Relaxed point defects in KBa3ZnTa3N8 (P21/c)

Each is one defect in a periodic cell, named by the atoms that it adds and removes. Nearby atoms may have rearranged, and its site needn't be the most stable one. Unless it was free, the lattice is the bulk crystal's, which may come from another functional.

N in place of one Ba atom (Ba23K8N65Ta24Zn8, charge -1), loosely relaxed in r2SCAN:
128
Lattice="11.8592 0 0.001 0 11.9212 0 -0.2414 0 16.3683" pbc="T T T"
N 1.968 7.193 0.018
N 3.24 3.575 0.081
N 9.13 3.636 0.119
N 5.3 8.565 0.646
N 11.31 8.698 0.561
Ba 4.283 11.007 0.606
Ba 10.174 11.026 0.639
Ba 10.841 5.99 0.811
Ba 4.465 5.977 0.975
Ta 7.143 8.799 1.126
Zn 1.603 3.534 1.166
Zn 7.473 3.505 1.186
Ta 1.189 8.802 1.169
N 1.596 10.781 1.249
N 7.409 10.78 1.227
N 1.723 1.743 2.213
N 7.515 1.75 2.195
N 6.706 5.008 2.161
N 0.822 4.852 2.398
Ba 4.61 2.807 2.501
Ba 10.576 2.882 2.502
Ta 1.282 0.022 2.802
Ta 7.154 0.01 2.805
N 1.384 7.987 2.934
N 7.477 8.019 2.904
N 11.178 0.045 3.062
N 5.214 11.917 3.101
Ta 7.585 6.134 3.397
K 4.085 8.934 3.403
K 10.086 8.858 3.358
Ta 1.618 6.114 3.522
N 3.531 5.646 3.712
N 9.471 5.578 3.674
N 2.321 11.442 4.432
N 8.264 11.439 4.378
Ta 10.122 0.115 4.721
K 1.559 2.989 4.68
K 7.55 3.054 4.663
Ta 4.169 0.14 4.76
N 6.568 6.044 5.082
N 4.171 2.034 5.219
N 0.617 6.049 5.201
N 10.097 1.984 5.268
Ta 10.496 6.018 5.332
Ta 4.609 6.054 5.329
Ba 7.012 8.881 5.615
Ba 1.036 8.887 5.674
N 10.073 7.737 5.952
N 4.225 7.779 5.966
N 10.913 10.985 6.082
N 4.968 11.059 6.149
N 10.137 4.832 6.852
N 4.277 4.865 6.858
Ba 1.406 0.253 7.038
Ba 7.369 0.29 6.994
Ta 4.482 2.882 6.996
Ta 10.393 2.859 7.039
Zn 10.059 9.445 7.019
Zn 4.154 9.482 7.031
Ba 1.533 4.934 7.541
Ba 7.414 4.983 7.532
N 6.242 2.631 7.617
N 0.296 2.621 7.658
N 2.419 9.719 8.002
N 8.332 9.757 7.954
N 3.279 2.224 8.324
N 9.234 2.195 8.397
N 11.325 9.215 8.638
N 5.407 9.24 8.668
Ba 10.22 6.835 8.8
Ba 4.245 6.905 8.798
Zn 1.548 2.409 9.314
Zn 7.477 2.451 9.331
Ta 1.213 9.013 9.304
Ta 7.172 9.03 9.284
Ba 4.364 11.693 9.253
Ba 10.269 11.661 9.26
N 1.47 7.033 9.388
N 7.464 7.06 9.423
N 0.748 0.846 10.215
N 6.641 0.924 10.244
N 1.584 4.148 10.345
N 7.507 4.168 10.358
Ba 4.425 3.039 10.809
Ba 10.72 2.978 10.872
Ta 1.235 5.895 10.968
Ta 7.134 5.898 10.975
N 1.38 9.842 11.104
N 7.401 9.893 11.054
N 5.194 5.936 11.26
N 11.164 5.966 11.352
K 9.952 8.881 11.531
K 4.019 8.939 11.579
Ta 1.494 11.726 11.609
Ta 7.453 11.768 11.564
N 3.407 0.245 11.865
N 9.336 0.385 11.861
N 2.349 6.527 12.479
N 8.198 6.402 12.577
K 7.471 2.921 12.822
Ta 4.149 5.853 12.917
Ta 10.046 5.818 12.967
N 6.434 11.906 13.233
N 0.423 11.783 13.264
N 4.1 3.978 13.416
N 10.02 3.947 13.495
Ta 4.485 11.806 13.49
Ta 10.33 11.778 13.5
Ba 0.85 8.79 13.656
Ba 6.993 9 13.708
N 9.895 10.045 14.102
N 4.199 10.075 14.153
N 4.991 6.851 14.297
N 10.755 6.874 14.368
K 1.283 4.933 14.52
N 4.143 1.049 15.017
N 9.977 1.022 15.034
Ta 4.272 3.036 15.158
Ta 10.168 2.994 15.246
Ba 7.29 5.631 15.196
Zn 4.243 8.4 15.162
Zn 9.84 8.399 15.255
Ba 1.327 1.053 15.639
Ba 7.208 1.007 15.734
N 5.945 3.349 15.954
N 2.329 8.251 15.996
N 8.068 8.119 16.145
N -0.09 3.25 16.168

N in place of one Ba atom (Ba23K8N65Ta24Zn8, charge -3), loosely relaxed in r2SCAN:
128
Lattice="11.8592 0 0.001 0 11.9212 0 -0.2414 0 16.3683" pbc="T T T"
N 9.215 3.741 0.043
N 11.469 8.622 0.471
N 5.544 8.535 0.593
Ba 10.257 10.932 0.622
Ba 4.411 10.939 0.696
Ba 4.562 5.886 1.025
Ba 10.461 6.138 1.082
Zn 1.622 3.532 1.231
Zn 7.531 3.494 1.16
Ta 7.311 8.802 1.175
Ta 1.347 8.856 1.178
N 1.617 10.852 1.212
N 7.509 10.791 1.287
N 1.06 5.29 1.927
N 6.984 5.195 1.953
N 1.368 1.797 2.193
N 7.806 1.754 2.151
Ba 10.407 2.815 2.606
Ta 1.225 0.022 2.795
Ta 7.294 0.07 2.836
K 5.123 3.007 3.003
N 7.674 8.025 2.97
N 1.424 8.165 3.024
N 5.365 0.078 3.141
N 11.166 11.722 3.128
Ta 7.659 6.14 3.429
Ta 1.723 6.231 3.42
N 3.784 6.374 3.438
K 4.124 8.936 3.447
K 10.251 8.883 3.415
N 9.544 5.582 3.699
N 3.366 5.036 4.014
N 8.322 11.44 4.449
N 2.365 11.486 4.359
K 1.717 3.049 4.582
Ta 4.223 0.116 4.744
Ta 10.19 0.068 4.793
N 0.611 6.026 5.078
N 6.544 6.049 5.069
N 10.334 1.956 5.241
Ta 10.543 6.03 5.349
Ta 4.59 6.095 5.34
N 4.114 1.908 5.442
Ba 7.033 8.906 5.61
Ba 1.093 8.895 5.695
N 10.129 7.75 6.002
N 4.162 7.764 6.136
N 4.989 10.938 6.084
N 10.985 10.995 6.199
Ba 7.316 0.379 6.875
N 10.219 4.832 6.881
N 4.337 4.859 6.937
Ba 1.509 0.373 6.959
Ta 10.41 2.854 7.006
Zn 10.067 9.458 7.048
Ta 4.429 2.893 7.117
Zn 4.141 9.493 7.121
Ba 7.389 4.833 7.399
Ba 1.516 4.941 7.518
N 0.235 2.609 7.794
N 6.12 2.563 7.874
N 8.304 9.787 7.952
N 2.387 9.858 8.071
N 9.14 2.181 8.272
N 3.196 2.279 8.44
N 11.306 9.202 8.728
Ba 4.294 6.885 8.806
Ba 10.126 6.867 8.776
N 5.383 9.292 8.809
Ba 10.307 11.68 9.24
Ta 7.18 9.055 9.32
Ba 4.415 11.728 9.302
Zn 1.499 2.425 9.413
Zn 7.489 2.389 9.367
N 1.552 7.068 9.436
N 7.413 7.059 9.411
Ta 1.215 9.043 9.351
N 0.705 0.921 10.397
N 6.667 0.943 10.432
N 7.563 4.143 10.392
N 1.463 4.171 10.411
Ba 4.654 3.04 10.705
Ba 10.512 3.083 10.667
Ta 1.168 5.924 10.995
Ta 7.138 5.882 10.969
N 7.52 9.871 11.096
N 1.338 9.83 11.173
N 5.198 5.884 11.296
N 11.078 6.005 11.27
K 3.961 8.839 11.627
K 10.1 8.916 11.604
Ta 1.518 11.708 11.668
Ta 7.517 11.73 11.673
N 3.435 0.236 11.915
N 9.382 0.416 11.941
N 2.257 6.344 12.604
N 8.17 6.378 12.594
K 7.474 2.924 12.9
K 1.482 2.956 12.91
Ta 4.112 5.734 12.939
Ta 10.038 5.803 12.924
N 6.463 11.759 13.337
N 4.134 3.837 13.378
N 10.09 3.906 13.361
N 0.533 11.869 13.362
Ta 4.496 11.73 13.551
Ta 10.425 11.843 13.56
Ba 6.92 8.935 13.813
Ba 0.984 9.005 13.948
N 10.028 10.102 14.147
N 4.137 9.997 14.178
N 4.846 6.756 14.344
N 10.809 6.828 14.31
N 4.157 0.984 15.072
N 10.057 1.08 15.093
Ta 4.324 2.972 15.181
Ta 10.251 3.076 15.181
Zn 9.967 8.376 15.218
Ba 1.336 5.684 15.301
Ba 7.26 5.675 15.276
Zn 4.079 8.316 15.326
Ba 7.296 0.994 15.778
Ba 1.372 1.074 15.802
N 6.019 3.323 15.922
N 0.062 3.401 15.95
N 8.233 8.168 16.157
N 2.327 8.143 16.256
N 2.974 3.58 16.35

N in place of one Ba atom (Ba23K8N65Ta24Zn8, charge -5), loosely relaxed in r2SCAN:
128
Lattice="11.8592 0 0.001 0 11.9212 0 -0.2414 0 16.3683" pbc="T T T"
N 4.649 1.362 0.182
N 5.728 8.478 0.228
N 9.587 3.73 0.346
N 3.606 4.116 0.367
N 11.569 8.685 0.387
Ba 10.386 11.031 0.664
Zn 7.695 3.443 1.004
Ba 10.396 6.209 0.993
Zn 1.817 3.456 1.128
Ta 7.374 8.788 1.065
Ta 1.387 8.789 1.198
K 4.407 10.707 1.153
N 7.676 10.729 1.334
N 1.606 10.747 1.433
Ba 4.38 6.441 1.539
N 6.821 4.979 2.022
N 7.655 1.735 2.248
N 0.794 4.876 2.155
N 1.821 1.766 2.267
Ba 4.753 2.662 2.439
Ba 10.723 2.928 2.636
N 7.546 7.902 2.842
Ta 1.363 0.065 2.904
Ta 7.331 11.893 2.86
N 1.311 7.85 2.958
N 11.262 0.141 3.138
Ta 7.549 6.05 3.384
Ta 1.47 5.991 3.506
K 10.111 8.871 3.458
N 5.479 11.745 3.456
N 9.399 5.439 3.743
N 3.339 5.508 3.923
N 8.42 11.279 4.401
K 7.504 3.073 4.645
N 2.356 11.52 4.572
K 1.798 2.954 4.748
Ta 10.208 0.047 4.773
Ta 4.241 0.087 4.94
N 6.411 6.015 5.017
N 0.473 5.752 5.181
N 9.952 1.868 5.428
N 4.313 1.992 5.36
Ta 10.387 5.892 5.392
Ta 4.488 6.043 5.422
Ba 6.715 8.981 5.366
Ba 1.227 8.831 5.59
N 10.063 7.642 5.964
N 4.107 7.76 6.109
N 11.025 10.842 6.058
N 4.917 11.053 6.427
Ba 7.458 0.335 6.872
N 9.91 4.733 6.919
N 4.293 4.856 6.977
Zn 9.997 9.371 6.961
Ta 10.294 2.783 7.138
Ta 4.485 2.872 7.123
Ba 1.328 0.171 7.226
Zn 4.097 9.438 7.228
Ba 1.504 4.876 7.574
Ba 7.264 5.046 7.597
N 0.235 2.644 7.694
N 6.237 2.596 7.767
N 8.156 9.707 7.752
N 2.313 9.626 8.123
N 3.222 2.26 8.41
N 9.191 1.99 8.489
N 11.168 9.127 8.655
Ba 10.12 6.735 8.826
Ba 4.124 6.869 8.929
N 5.317 9.18 8.897
Ba 4.554 11.822 9.186
Ta 1.039 8.91 9.35
Ta 7.162 9.016 9.25
Zn 1.484 2.377 9.396
Zn 7.423 2.432 9.422
N 1.283 6.918 9.406
Ba 10.047 11.438 9.453
N 7.488 7.071 9.571
N 0.611 0.725 10.062
N 7.716 4.165 10.407
N 1.47 4.043 10.522
N 6.507 1.12 10.583
Ba 10.477 2.931 10.832
N 7.672 10.073 10.841
Ta 1.045 5.826 11.027
Ta 7.13 5.821 11.063
Ba 4.373 2.964 11.25
N 5.169 5.693 11.172
N 1.019 9.723 11.159
N 10.97 5.859 11.352
Ta 1.363 11.616 11.47
N 3.31 11.849 11.537
K 3.916 9.094 11.569
K 10.071 8.741 11.694
Ta 7.385 11.808 11.705
N 9.202 0.562 12.078
N 2.148 6.53 12.479
Ta 4.063 6.074 12.804
N 8.098 6.254 12.758
N 0.423 0.133 13.146
K 1.414 2.862 13.14
K 7.536 2.949 13.095
Ta 9.998 5.702 13.07
N 6.24 11.541 13.261
Ta 4.241 11.867 13.303
N 10.17 3.829 13.536
Ta 10.37 11.894 13.578
N 4.836 7.51 13.762
Ba 7.076 8.948 13.809
N 3.829 1.719 13.856
N 4.092 4.524 13.854
Ba 1.036 9.018 13.937
N 10.062 10.104 14.103
N 10.847 6.795 14.346
N 3.461 10.498 14.375
N 9.983 1.038 15.159
Ba 1.591 5.57 15.2
Zn 10.064 8.422 15.189
Zn 4.02 8.662 15.225
Ta 10.425 2.974 15.329
Ba 6.623 5.846 15.266
Ta 4.426 2.973 15.477
N 6.33 3.306 15.642
Ba 1.87 0.677 15.805
Ba 6.898 0.721 15.797
N 0.382 3.122 15.839
N 8.382 8.11 16.174
N 2.393 8.037 16.313

N in place of one Ba atom (Ba23K8N65Ta24Zn8, charge -2, atomic moments summing to 0.7 μB), loosely relaxed in r2SCAN:
128
Lattice="11.8592 0 0.001 0 11.9212 0 -0.2414 0 16.3683" pbc="T T T"
N 3.251 3.566 0.072
N 9.151 3.638 0.142
N 1.936 7.177 0.051
N 11.308 8.748 0.529
N 5.387 8.562 0.648
Ba 4.28 10.95 0.592
Ba 10.956 6.025 0.701
Ba 10.217 11.07 0.662
Ba 4.342 6.049 0.938
Ta 1.201 8.794 1.14
Ta 7.201 8.803 1.141
Zn 1.613 3.522 1.166
Zn 7.482 3.502 1.188
N 7.455 10.792 1.235
N 1.609 10.794 1.275
N 6.692 5.018 2.132
N 1.755 1.761 2.223
N 7.492 1.751 2.208
N 0.834 4.85 2.385
Ba 4.636 2.826 2.464
Ba 10.568 2.942 2.536
Ta 1.295 0.043 2.805
Ta 7.149 0.005 2.808
N 7.534 8 2.918
N 1.32 7.995 2.951
N 11.189 0.082 3.081
N 5.207 11.876 3.101
K 10.146 8.811 3.329
Ta 7.587 6.112 3.387
K 4.054 8.927 3.385
Ta 1.597 6.127 3.519
N 9.453 5.509 3.72
N 3.516 5.686 3.721
N 8.264 11.435 4.382
N 2.323 11.463 4.452
Ta 10.119 0.117 4.727
K 1.602 3.003 4.682
K 7.518 3.045 4.669
Ta 4.177 0.149 4.762
N 6.556 6.036 5.07
N 4.214 2.051 5.196
N 0.6 6.023 5.209
N 10.048 1.976 5.305
Ta 4.603 6.068 5.327
Ta 10.485 5.999 5.35
Ba 7.041 8.879 5.579
Ba 1.038 8.877 5.677
N 10.053 7.724 5.958
N 4.242 7.796 5.973
N 10.918 10.978 6.078
N 4.977 11.082 6.163
N 10.145 4.832 6.892
N 4.272 4.871 6.858
Ba 1.398 0.231 7.045
Ba 7.374 0.287 7
Ta 4.491 2.887 6.981
Zn 10.061 9.44 7.007
Zn 4.174 9.498 7.032
Ta 10.384 2.855 7.06
Ba 1.534 4.921 7.542
Ba 7.414 5 7.521
N 0.3 2.61 7.643
N 6.256 2.646 7.599
N 8.337 9.754 7.946
N 2.435 9.693 8.018
N 3.289 2.216 8.304
N 9.252 2.186 8.436
N 11.335 9.209 8.628
N 5.407 9.257 8.694
Ba 10.204 6.841 8.814
Ba 4.215 6.938 8.794
Zn 1.559 2.396 9.3
Zn 7.473 2.454 9.323
Ta 1.214 9 9.313
Ta 7.18 9.038 9.284
Ba 10.256 11.636 9.278
Ba 4.358 11.694 9.26
N 1.446 7.016 9.394
N 7.452 7.063 9.415
N 0.764 0.82 10.186
N 6.651 0.901 10.209
N 1.607 4.13 10.345
N 7.415 4.164 10.347
Ba 4.436 3.07 10.798
Ba 10.742 2.94 10.885
Ta 1.22 5.87 10.973
Ta 7.095 5.902 10.965
N 1.359 9.823 11.116
N 7.451 9.892 11.051
N 11.146 5.916 11.335
N 5.158 5.975 11.252
Ta 7.468 11.773 11.55
K 3.99 8.931 11.605
K 9.985 8.865 11.571
Ta 1.486 11.707 11.605
N 3.401 0.213 11.861
N 9.339 0.422 11.859
N 2.326 6.509 12.477
N 8.165 6.364 12.565
K 7.446 2.937 12.835
Ta 10.013 5.792 12.949
Ta 4.134 5.851 12.922
N 6.448 0.013 13.211
N 0.412 11.831 13.252
N 4.135 3.97 13.404
N 10.009 3.928 13.49
Ta 4.5 11.807 13.482
Ta 10.323 11.796 13.503
Ba 0.863 8.711 13.745
Ba 6.964 8.993 13.721
N 4.267 10.075 14.149
N 9.863 10.066 14.079
N 4.963 6.859 14.294
N 10.688 6.875 14.332
K 1.311 4.959 14.541
N 4.132 1.037 15.012
N 9.958 1.03 15.039
Ta 4.287 3.023 15.151
Ba 7.276 5.647 15.246
Zn 4.183 8.399 15.188
Zn 9.834 8.442 15.249
Ta 10.17 2.995 15.25
Ba 1.328 1.034 15.648
Ba 7.197 0.989 15.736
N 5.964 3.313 15.942
N 2.314 8.364 15.989
N -0.071 3.25 16.146
N 8.077 8.124 16.121

N in place of one Ba atom (Ba23K8N65Ta24Zn8, charge -4, atomic moments summing to 0.7 μB), loosely relaxed in r2SCAN:
128
Lattice="11.8592 0 0.001 0 11.9212 0 -0.2414 0 16.3683" pbc="T T T"
N 4.567 1.353 0.123
N 5.761 8.446 0.215
N 9.54 3.749 0.317
N 3.581 4.135 0.405
N 11.59 8.661 0.373
Ba 10.358 10.98 0.661
Zn 7.668 3.489 1.038
Zn 1.785 3.473 1.148
Ba 10.421 6.222 1.053
Ta 7.379 8.812 1.076
K 4.393 10.684 1.086
Ta 1.397 8.788 1.2
N 7.616 10.77 1.285
N 1.617 10.747 1.426
Ba 4.396 6.462 1.553
N 6.798 4.978 2.078
N 7.583 1.756 2.214
N 0.762 4.854 2.196
N 1.814 1.762 2.252
Ba 4.725 2.659 2.47
Ba 10.699 2.911 2.622
Ta 7.279 11.913 2.829
Ta 1.355 0.061 2.897
N 7.54 7.917 2.85
N 1.329 7.836 2.95
N 11.25 0.137 3.114
Ta 7.558 6.065 3.409
N 5.42 11.771 3.396
Ta 1.481 5.981 3.516
K 10.12 8.88 3.483
N 9.405 5.449 3.752
N 3.351 5.486 3.928
N 8.384 11.325 4.369
K 7.52 3.073 4.64
N 2.338 11.537 4.576
Ta 10.189 0.059 4.748
K 1.767 2.928 4.764
Ta 4.228 0.088 4.92
N 6.42 6.038 5.04
N 0.486 5.8 5.196
N 4.323 1.994 5.339
N 9.977 1.883 5.411
Ta 10.396 5.906 5.399
Ta 4.491 6.038 5.43
Ba 6.742 8.973 5.388
Ba 1.239 8.828 5.581
N 10.048 7.647 5.978
N 10.997 10.838 6.021
N 4.089 7.753 6.107
N 4.931 11.047 6.393
Ba 7.453 0.332 6.876
N 9.939 4.742 6.928
N 4.31 4.853 6.985
Zn 10.001 9.381 6.962
Ta 10.31 2.792 7.129
Ta 4.492 2.868 7.113
Ba 1.292 0.163 7.203
Zn 4.107 9.436 7.203
Ba 1.523 4.89 7.564
Ba 7.28 5.043 7.585
N 0.25 2.65 7.681
N 6.237 2.603 7.773
N 8.172 9.705 7.782
N 2.34 9.649 8.126
N 3.24 2.259 8.415
N 9.21 2.001 8.481
N 11.196 9.159 8.646
Ba 10.127 6.767 8.826
Ba 4.12 6.883 8.925
N 5.33 9.182 8.892
Ba 4.506 11.768 9.191
Ta 1.064 8.931 9.348
Ta 7.171 9.011 9.267
Zn 1.483 2.387 9.375
Zn 7.464 2.419 9.408
N 1.289 6.938 9.403
Ba 10.04 11.443 9.459
N 7.47 7.056 9.562
N 0.606 0.755 10.091
N 7.659 4.147 10.42
N 6.535 1.071 10.525
N 1.505 4.068 10.495
Ba 10.507 2.925 10.834
N 7.676 10.036 10.88
Ba 4.467 2.98 11.003
Ta 1.067 5.838 11.015
Ta 7.117 5.82 11.063
N 5.154 5.683 11.178
N 1.06 9.748 11.158
N 10.989 5.844 11.337
Ta 1.371 11.643 11.491
N 3.311 0.029 11.605
K 3.889 9.04 11.625
K 10.068 8.743 11.712
Ta 7.401 11.794 11.694
N 9.208 0.557 12.084
N 2.169 6.554 12.471
N 8.106 6.261 12.745
Ta 4.044 5.984 12.814
Ta 10.002 5.702 13.047
K 1.564 2.837 13.093
K 7.52 2.968 13.072
N 0.425 0.118 13.174
N 6.262 11.557 13.267
Ta 4.267 11.805 13.356
N 10.149 3.829 13.528
Ta 10.366 11.892 13.59
N 3.932 4.343 13.762
N 4.874 7.338 13.831
Ba 1.036 9.028 13.938
Ba 7.031 8.987 13.851
N 10.043 10.108 14.116
N 3.873 1.559 14.154
N 10.856 6.791 14.325
N 3.565 10.329 14.316
N 9.996 1.042 15.176
Ba 1.529 5.6 15.208
Zn 10.073 8.401 15.177
Zn 4.03 8.537 15.228
Ta 10.405 2.989 15.32
Ba 6.772 5.912 15.309
Ta 4.376 3.138 15.449
N 6.262 3.399 15.687
Ba 1.76 0.718 15.803
Ba 6.941 0.816 15.767
N 0.359 3.154 15.846
N 8.42 8.144 16.216
N 2.407 8.029 16.326

N in place of one Zn atom (Ba24K8N65Ta24Zn7, charge +1), loosely relaxed in r2SCAN:
128
Lattice="11.8592 0 0.001 0 11.9212 0 -0.2414 0 16.3683" pbc="T T T"
N 8.987 3.801 0.14
N 11.833 3.988 0.121
N 11.389 8.556 0.484
N 5.489 8.519 0.568
Ba 4.22 10.911 0.624
Ba 10.398 11.028 0.735
Ba 4.569 5.956 0.943
Ta 7.295 8.799 1.002
Ba 10.107 6.363 1.126
N 7.557 10.788 1.108
Zn 7.35 3.521 1.22
Ta 1.254 8.745 1.232
N 0.516 3.977 1.311
N 1.482 10.691 1.342
N 0.877 5.128 1.802
N 7.548 1.722 2.182
N 2.331 1.393 2.332
Ba 4.587 2.698 2.423
N 6.665 4.912 2.401
Ba 10.113 2.905 2.729
N 7.784 7.873 2.688
Ta 7.24 11.849 2.727
Ta 1.42 11.833 2.947
N 11.343 0.417 3.136
N 1.334 7.959 3.069
N 5.336 11.683 3.153
K 4.1 8.844 3.317
Ta 1.604 6.09 3.39
Ta 7.561 6.125 3.515
K 10.217 8.932 3.559
N 3.48 5.749 3.66
N 9.392 5.431 3.837
N 8.427 11.278 4.206
K 1.584 2.835 4.646
N 2.414 11.241 4.576
Ta 10.184 0.117 4.699
K 7.238 3.015 4.686
Ta 4.249 0.061 4.776
N 0.616 5.687 4.986
N 4.342 1.989 5.154
N 6.496 6.3 5.155
Ta 4.546 6.133 5.334
N 9.787 1.899 5.421
Ta 10.534 5.907 5.39
Ba 7.002 9.031 5.557
Ba 1.206 8.759 5.78
N 11.028 10.882 5.916
N 10.285 7.658 6
N 4.05 7.813 6.008
N 5.088 11.069 6.199
N 4.31 4.862 6.803
Ba 7.491 0.377 6.923
Ta 4.508 2.861 6.938
N 10.172 4.801 6.956
Zn 10.144 9.447 6.968
Ta 10.361 2.81 7.093
Zn 4.205 9.553 7.089
Ba 1.346 0.091 7.153
N 0.315 2.543 7.518
Ba 1.556 4.871 7.525
Ba 7.398 5.051 7.509
N 6.236 2.641 7.679
N 8.398 9.788 7.857
N 3.262 2.221 8.222
N 2.564 9.689 8.254
N 9.305 2.115 8.531
N 11.427 9.274 8.565
N 5.501 9.316 8.684
Ba 10.241 6.888 8.821
Ba 4.21 7.036 8.784
Zn 1.546 2.355 9.238
Ta 7.274 9.097 9.248
Zn 7.532 2.47 9.334
Ba 4.481 11.749 9.287
N 7.509 7.12 9.368
Ta 1.215 9.022 9.422
N 1.465 7.035 9.502
Ba 10.163 11.525 9.456
N 0.717 0.838 10.166
N 1.54 4.068 10.281
N 7.379 4.253 10.288
N 6.67 1.064 10.446
Ba 4.69 3.185 10.498
Ba 10.627 2.952 10.823
Ta 7.105 6.006 10.915
Ta 1.175 5.773 10.979
N 7.672 10.028 10.969
N 11.082 5.736 11.241
N 5.173 6.187 11.248
N 1.155 9.849 11.251
K 3.809 8.872 11.64
Ta 1.436 11.748 11.595
Ta 7.46 11.82 11.7
K 10.136 8.981 11.812
N 3.353 0.209 11.855
N 9.271 0.59 12.148
N 8.185 6.48 12.512
N 2.267 6.062 12.596
K 7.436 2.964 12.727
K 1.857 2.87 12.821
Ta 4.185 5.743 12.89
Ta 10.024 5.892 12.874
N 4.628 3.867 13.204
N 0.475 0.25 13.28
N 6.316 11.71 13.299
Ta 4.356 11.753 13.531
N 9.926 4.075 13.641
Ta 10.424 0.149 13.69
Ba 6.776 8.908 13.679
N 10.834 7.127 14.038
Ba 0.961 9.354 14.086
N 3.951 10.035 14.194
N 4.804 6.806 14.332
N 10.128 10.33 14.328
N 4.006 1.064 15.02
Ta 4.333 3.047 15.005
Ba 7.169 5.57 14.99
Ba 1.258 5.899 15.155
Zn 9.912 8.493 15.164
N 10.097 1.303 15.294
Zn 4.01 8.337 15.293
Ta 10.113 3.255 15.389
Ba 7.216 0.987 15.698
N 2.833 3.787 15.861
N 8.126 8.039 15.959
N 5.819 3.367 16.112
Ba 1.36 1.56 16.172
N 2.306 8.104 16.351

N in place of one Zn atom (Ba24K8N65Ta24Zn7, charge +3), loosely relaxed in r2SCAN:
128
Lattice="11.8592 0 0.001 0 11.9212 0 -0.2414 0 16.3683" pbc="T T T"
N 2.848 3.799 0.145
N 9.246 3.843 0.33
N 11.501 8.541 0.333
N 1.577 4.043 0.485
N 5.546 8.549 0.492
Ba 4.321 10.864 0.657
Ba 10.272 10.966 0.688
Ba 4.608 6.121 1.023
Ta 7.324 8.827 1.038
Ta 1.308 8.756 1.177
N 7.508 10.816 1.166
Zn 7.471 3.552 1.304
Ba 10.117 6.454 1.286
N 1.575 10.709 1.372
N 1.228 4.821 1.486
N 7.332 1.743 2.137
N 1.846 1.622 2.342
N 6.626 4.949 2.374
Ba 4.518 2.753 2.569
Ba 10.905 2.944 2.722
N 7.755 7.895 2.729
Ta 7.132 11.903 2.772
N 1.248 7.738 2.913
N 11.192 0.176 3.045
Ta 1.307 11.875 2.95
Ta 1.645 5.887 3.185
N 5.22 11.674 3.16
K 4.011 8.872 3.373
Ta 7.514 6.131 3.534
K 10.182 8.994 3.625
N 3.487 5.72 3.659
N 9.331 5.443 3.845
N 8.269 11.459 4.327
K 7.526 2.994 4.617
N 2.329 11.394 4.602
Ta 10.122 0.133 4.683
N 0.539 5.295 4.657
Ta 4.213 0.064 4.828
K 1.668 2.693 5
N 4.382 1.976 5.195
N 6.464 6.312 5.181
N 10.089 1.982 5.292
Ta 10.579 5.832 5.315
Ta 4.519 6.121 5.352
Ba 6.936 9.044 5.591
Ba 1.231 8.802 5.698
N 10.946 10.894 5.914
N 10.555 7.608 5.956
N 3.981 7.791 6.014
N 5.034 11.028 6.23
N 4.269 4.861 6.818
N 10.153 4.81 6.919
Ba 7.416 0.346 6.953
Ta 4.507 2.869 6.976
Zn 10.181 9.413 6.955
Ta 10.378 2.83 7.065
Zn 4.158 9.5 7.106
Ba 1.214 0.075 7.238
Ba 1.516 4.936 7.534
Ba 7.397 5.018 7.514
N 0.28 2.63 7.676
N 6.22 2.643 7.721
N 8.414 9.642 7.866
N 3.253 2.216 8.247
N 2.529 9.704 8.234
N 9.227 2.099 8.414
N 11.41 9.333 8.596
N 5.488 9.262 8.671
Ba 10.207 6.915 8.763
Ba 4.198 6.972 8.819
Zn 1.568 2.406 9.28
Zn 7.488 2.442 9.339
Ta 7.251 9.033 9.264
Ba 4.436 11.719 9.254
N 7.434 7.056 9.427
Ta 1.208 9.035 9.42
Ba 10.093 11.533 9.442
N 1.405 7.04 9.479
N 0.695 0.876 10.184
N 1.603 4.123 10.34
N 6.628 1.026 10.431
N 7.451 4.177 10.358
Ba 4.599 3.089 10.624
Ba 10.578 2.974 10.659
Ta 1.143 5.823 10.985
Ta 7.076 5.911 10.959
N 7.623 10.015 10.977
N 11.037 5.698 11.207
N 1.224 9.899 11.234
N 5.123 5.943 11.275
K 3.877 8.924 11.64
Ta 1.446 11.799 11.594
K 10.137 9.006 11.736
Ta 7.427 11.816 11.696
N 3.36 0.325 11.888
N 9.236 0.617 12.106
N 2.216 6.274 12.609
N 8.126 6.426 12.566
K 7.523 2.943 12.79
Ta 9.986 5.893 12.843
K 1.554 2.949 12.9
Ta 4.089 5.773 12.924
N 0.447 0.216 13.283
N 6.298 11.753 13.326
N 4.188 3.871 13.459
Ta 4.353 11.838 13.548
Ta 10.375 0.165 13.649
Ba 6.859 8.956 13.726
N 9.957 4.159 13.798
N 10.812 7.228 13.872
Ba 0.975 9.394 13.974
N 3.897 10.136 14.208
N 4.842 6.852 14.278
N 10.066 10.348 14.281
Ba 1.046 6.146 15.035
N 4.05 1.186 15.084
Ba 7.233 5.617 15.094
Zn 9.947 8.499 15.114
Ta 4.139 3.126 15.237
Zn 4.029 8.377 15.223
N 10.096 1.32 15.268
Ta 10.293 3.257 15.466
Ba 7.199 1.073 15.761
Ba 1.349 1.012 15.989
N 8.225 8.093 16.04
N 0.356 3.542 16.056
N 5.746 3.486 16.106
N 2.364 8.124 16.315
